Relaxed crystal structures

Cr3AlB4 (Pmmm), relaxed in PBE:
{"group": "Pmmm", "cell": {"a": 2.936, "b": 2.937, "c": 8.087}, "sites": [["Cr", "1a", 0, 0, 0], ["Cr", "2r", 0, 0.5, 0.297], ["Al", "1d", 0.5, 0, 0.5], ["B", "2s", 0.5, 0, 0.2227], ["B", "2t", 0.5, 0.5, 0.1078]]}

CrB (I41/amd), relaxed in PBE:
{"group": "I4_1/amd", "origin": 2, "cell": {"a": 2.918, "c": 15.669}, "sites": [["Cr", "8e", 0, 0.25, 0.1775], ["B", "8e", 0, 0.25, 0.0324]]}

Cr2AlB2 (Cmmm), relaxed in PBE:
{"group": "Cmmm", "cell": {"a": 2.922, "b": 11.052, "c": 2.932}, "sites": [["Cr", "4j", 0, 0.3519, 0.5], ["B", "4i", 0, 0.2058, 0], ["Al", "2a", 0, 0, 0]]}

CrB2 (P63/mmc), relaxed in PBE:
{"group": "P6_3/mmc", "cell": {"a": 2.798, "c": 7.195}, "sites": [["Cr", "2c", "1/3", "2/3", 0.25], ["B", "4f", "1/3", "2/3", 0.5459]]}

CrB2 (P63/mmc), relaxed in PBE:
{"group": "P6_3/mmc", "cell": {"a": 2.91, "c": 12.827}, "sites": [["Cr", "4f", "1/3", "2/3", 0.1386], ["B", "2b", 0, 0, 0.25], ["B", "2d", "1/3", "2/3", 0.75], ["B", "4f", "1/3", "2/3", 0.9753]]}

CrB2 (P-6m2), relaxed in PBE:
{"group": "P-6m2", "cell": {"a": 2.876, "c": 10.015}, "sites": [["Cr", "2g", 0, 0, 0.144], ["Cr", "1d", "1/3", "2/3", 0.5], ["B", "1c", "1/3", "2/3", 0], ["B", "1e", "2/3", "1/3", 0], ["B", "2h", "1/3", "2/3", 0.2919], ["B", "2g", 0, 0, 0.3557]]}

Cr2B5 (P-6m2), relaxed in PBE:
{"group": "P-6m2", "cell": {"a": 2.907, "c": 7.284}, "sites": [["Cr", "2g", 0, 0, 0.1971], ["B", "1c", "1/3", "2/3", 0], ["B", "1e", "2/3", "1/3", 0], ["B", "2h", "1/3", "2/3", 0.3877], ["B", "1b", 0, 0, 0.5]]}

Cr4B9 (R3m), relaxed in PBE:
{"group": "R3m", "cell": {"a": 2.911, "c": 41.009}, "sites": [["Cr", "3a", 0, 0, 0.0537], ["Cr", "3a", 0, 0, 0.9466], ["Cr", "3a", 0, 0, 0.1233], ["Cr", "3a", 0, 0, 0.8768], ["B", "3a", 0, 0, 0.0002], ["B", "3a", 0, 0, 0.3535], ["B", "3a", 0, 0, 0.3134], ["B", "3a", 0, 0, 0.4217], ["B", "3a", 0, 0, 0.7561], ["B", "3a", 0, 0, 0.2448], ["B", "3a", 0, 0, 0.5777], ["B", "3a", 0, 0, 0.1743], ["B", "3a", 0, 0, 0.8256]]}

Cr4AlB4 (Immm), relaxed in PBE:
{"group": "Immm", "cell": {"a": 2.916, "b": 18.849, "c": 2.936}, "sites": [["Al", "2a", 0, 0, 0], ["Cr", "4g", 0, 0.4125, 0], ["Cr", "4h", 0, 0.2074, 0.5], ["B", "4g", 0, 0.1196, 0], ["B", "4h", 0, 0.328, 0.5]]}

CrB3 (R-3m), relaxed in PBE:
{"group": "R-3m", "cell": {"a": 2.921, "c": 24.21}, "sites": [["Cr", "6c", 0, 0, 0.0586], ["B", "6c", 0, 0, 0.3325], ["B", "6c", 0, 0, 0.1468], ["B", "6c", 0, 0, 0.2171]]}

Cr4B11 (R3m), relaxed in PBE:
{"group": "R3m", "cell": {"a": 2.915, "c": 46.015}, "sites": [["Cr", "3a", 0, 0, 0.0477], ["Cr", "3a", 0, 0, 0.9521], ["Cr", "3a", 0, 0, 0.1096], ["Cr", "3a", 0, 0, 0.89], ["B", "3a", 0, 0, -0.0001], ["B", "3a", 0, 0, 0.351], ["B", "3a", 0, 0, 0.3154], ["B", "3a", 0, 0, 0.4116], ["B", "3a", 0, 0, 0.746], ["B", "3a", 0, 0, 0.2543], ["B", "3a", 0, 0, 0.5875], ["B", "3a", 0, 0, 0.1561], ["B", "3a", 0, 0, 0.8435], ["B", "3a", 0, 0, 0.193], ["B", "3a", 0, 0, 0.8066]]}
